Relaxed structures: F-43m AlAs(100) on Pnnm FeP2(101)

2 cells of AlAs(100) on 1 of FeP2(101), with [001] along [10-1]; the film is strained by −0.8% and −0.9% in the plane and +0.9% along its normal. The learned potential PET-MAD placed the film on the substrate, for up to three pairs of terminations. DFT then relaxed up to 6 Å on each side of the interface, with the rest of the substrate held and the rest of the film rigid, and the same atoms of each slab alone.

The interface (14 Al, 14 As, 20 Fe and 40 P atoms), relaxed in r2SCAN+rVV10:
88
Lattice="5.6158 0 0 0 5.6211 0 0 0 56" pbc="T T F"
P 5.399 3.595 7.393
P 2.589 4.847 7.391
Fe 3.391 2.865 7.738
Fe 0.584 5.574 7.735
P 4.145 0.76 7.875
P 1.336 2.056 7.875
P 4.111 3.536 9.633
P 1.305 4.899 9.63
Fe 4.841 0.008 10.04
Fe 2.03 2.805 10.039
P 2.793 0.748 10.419
P 5.598 2.064 10.42
P 2.808 3.545 11.978
P 0 4.886 11.978
Fe 3.544 0 12.383
Fe 0.736 2.811 12.383
P 1.471 0.735 12.789
P 4.279 2.076 12.789
P 1.499 3.545 14.352
P 4.307 4.886 14.352
Fe 2.235 0 14.757
Fe 5.043 2.811 14.757
P 0.163 0.735 15.163
P 2.971 2.076 15.163
P 0.191 3.545 16.726
P 2.999 4.886 16.726
Fe 0.927 0 17.131
Fe 3.735 2.811 17.131
P 4.47 0.735 17.537
P 1.662 2.076 17.537
P 4.498 3.545 19.1
P 1.69 4.886 19.1
Fe 5.234 0 19.505
Fe 2.426 2.811 19.505
P 3.162 0.735 19.911
P 0.354 2.076 19.911
P 3.19 3.545 21.474
P 0.382 4.886 21.474
Fe 3.925 0 21.879
Fe 1.117 2.811 21.879
P 1.853 0.735 22.285
P 4.661 2.076 22.285
P 1.881 3.545 23.848
P 4.689 4.886 23.848
Fe 2.617 0 24.253
Fe 5.425 2.811 24.253
P 0.543 0.734 24.661
P 3.365 2.074 24.66
P 0.577 3.556 26.203
P 3.367 4.881 26.232
Fe 1.302 5.609 26.606
Fe 4.127 2.817 26.655
P 2.054 2.076 26.993
P 4.837 0.718 27.057
P 2.038 4.865 28.617
P 4.85 3.544 28.686
Fe 0.026 0.02 28.962
Fe 2.777 2.8 28.997
P 0.782 2.014 29.248
P 3.462 0.739 29.344
Al 4.321 4.905 30.874
As 0.623 0.636 31.427
As 2.984 3.069 31.455
Al 4.546 1.806 32.822
Al 1.764 4.613 32.877
As 3.173 0.393 34.309
As 0.314 3.216 34.291
Al 1.74 1.806 35.717
Al 4.551 4.608 35.743
As 0.336 0.398 37.158
As 3.144 3.208 37.158
Al 4.548 1.803 38.587
Al 1.74 4.613 38.587
As 3.144 0.398 40.016
As 0.336 3.208 40.016
Al 1.74 1.803 41.445
Al 4.548 4.613 41.445
As 0.336 0.398 42.874
As 3.144 3.208 42.874
Al 4.548 1.803 44.303
Al 1.74 4.613 44.303
As 3.134 0.387 45.724
As 0.347 3.217 45.728
Al 1.739 1.798 47.19
Al 4.546 4.612 47.187
Al 1.725 4.6 48.523
As 0.119 0.605 48.675
As 3.351 2.996 48.671

The strained slab of F-43m AlAs(100) alone (14 Al and 14 As atoms), relaxed in r2SCAN+rVV10:
28
Lattice="5.6158 0 0 0 5.6211 0 0 0 30.72" pbc="T T F"
As 0.551 0.529 6.686
As 2.939 2.919 6.687
Al 4.551 4.535 6.751
Al 4.554 1.725 8.192
Al 1.746 4.535 8.192
As 3.159 0.311 9.647
As 0.336 3.137 9.647
Al 1.747 1.723 11.067
Al 4.555 4.534 11.079
As 0.344 0.316 12.499
As 3.152 3.127 12.499
Al 4.556 1.722 13.928
Al 1.748 4.532 13.928
As 3.152 0.316 15.357
As 0.344 3.127 15.357
Al 1.748 1.722 16.786
Al 4.556 4.532 16.786
As 0.344 0.316 18.215
As 3.152 3.127 18.215
Al 4.556 1.722 19.644
Al 1.748 4.532 19.644
As 3.141 0.306 21.066
As 0.355 3.135 21.069
Al 1.746 1.716 22.532
Al 4.553 4.53 22.529
Al 1.733 4.519 23.864
As 0.127 0.524 24.017
As 3.358 2.915 24.013

The interface (14 Al, 14 As, 20 Fe and 40 P atoms), relaxed in r2SCAN+rVV10:
88
Lattice="5.6158 0 0 0 5.6211 0 0 0 56" pbc="T T F"
P 5.399 3.595 6.619
P 2.589 4.847 6.617
Fe 3.391 2.865 6.964
Fe 0.584 5.574 6.961
P 4.145 0.76 7.101
P 1.336 2.056 7.101
P 4.111 3.536 8.859
P 1.305 4.899 8.856
Fe 4.841 0.008 9.267
Fe 2.03 2.805 9.265
P 2.793 0.748 9.645
P 5.598 2.064 9.646
P 2.808 3.545 11.204
P 0 4.886 11.204
Fe 3.544 0 11.609
Fe 0.736 2.811 11.609
P 1.471 0.735 12.015
P 4.279 2.076 12.015
P 1.499 3.545 13.578
P 4.307 4.886 13.578
Fe 2.235 0 13.983
Fe 5.043 2.811 13.983
P 0.163 0.735 14.389
P 2.971 2.076 14.389
P 0.191 3.545 15.952
P 2.999 4.886 15.952
Fe 0.927 0 16.357
Fe 3.735 2.811 16.357
P 4.47 0.735 16.763
P 1.662 2.076 16.763
P 4.498 3.545 18.326
P 1.69 4.886 18.326
Fe 5.234 0 18.731
Fe 2.426 2.811 18.731
P 3.162 0.735 19.137
P 0.354 2.076 19.137
P 3.19 3.545 20.7
P 0.382 4.886 20.7
Fe 3.925 0 21.105
Fe 1.117 2.811 21.105
P 1.853 0.735 21.511
P 4.661 2.076 21.511
P 1.881 3.545 23.074
P 4.689 4.886 23.074
Fe 2.617 0 23.479
Fe 5.425 2.811 23.479
P 0.553 0.737 23.893
P 3.355 2.072 23.875
P 0.561 3.547 25.447
P 3.39 4.878 25.434
Fe 4.102 2.81 25.83
Fe 1.33 0.002 25.873
P 4.866 0.729 26.262
P 2.049 2.087 26.255
P 4.795 3.557 27.82
P 2.111 4.92 27.854
Fe 2.772 2.833 28.209
Fe 0.024 5.592 28.237
P 0.662 2.083 28.504
P 3.6 0.786 28.76
As 1.218 3.856 29.901
Al 5.164 0.137 30.593
Al 3.109 2.34 30.624
As 1.33 1.21 31.987
As 4.205 4.009 32.057
Al 2.713 5.388 33.428
Al 0.012 2.631 33.473
As 4.162 1.197 34.843
As 1.372 4.019 34.919
Al 2.769 2.609 36.304
Al 5.577 5.42 36.304
As 1.365 1.204 37.733
As 4.173 4.014 37.733
Al 5.577 2.609 39.162
Al 2.769 5.42 39.162
As 4.173 1.204 40.591
As 1.365 4.014 40.591
Al 2.769 2.609 42.02
Al 5.577 5.42 42.02
As 1.365 1.204 43.449
As 4.173 4.014 43.449
Al 5.593 2.593 44.868
Al 2.755 5.436 44.875
As 4.178 1.207 46.312
As 1.364 4.009 46.309
Al 3.135 2.972 47.646
Al 5.217 5.056 47.642
As 4.14 4.053 49.444

The strained slab of F-43m AlAs(100) alone (14 Al and 14 As atoms), relaxed in r2SCAN+rVV10:
28
Lattice="5.6158 0 0 0 5.6211 0 0 0 33.6" pbc="T T F"
As 1.395 4.019 6.516
Al 2.423 2.979 8.298
Al 0.356 5.048 8.298
As 1.39 1.203 9.64
As 4.198 4.012 9.641
Al 5.587 2.592 11.09
Al 2.811 5.435 11.088
As 4.2 1.201 12.527
As 1.393 4.012 12.505
Al 2.796 2.606 13.941
Al 5.604 5.417 13.941
As 1.393 1.201 15.37
As 4.2 4.011 15.37
Al 5.604 2.606 16.799
Al 2.796 5.417 16.799
As 4.2 1.201 18.227
As 1.393 4.011 18.227
Al 2.796 2.606 19.656
Al 5.604 5.417 19.656
As 1.393 1.201 21.085
As 4.2 4.011 21.085
Al 0.004 2.59 22.504
Al 2.782 5.433 22.512
As 4.205 1.204 23.949
As 1.391 4.006 23.945
Al 3.163 2.969 25.282
Al 5.245 5.053 25.278
As 4.168 4.05 27.08
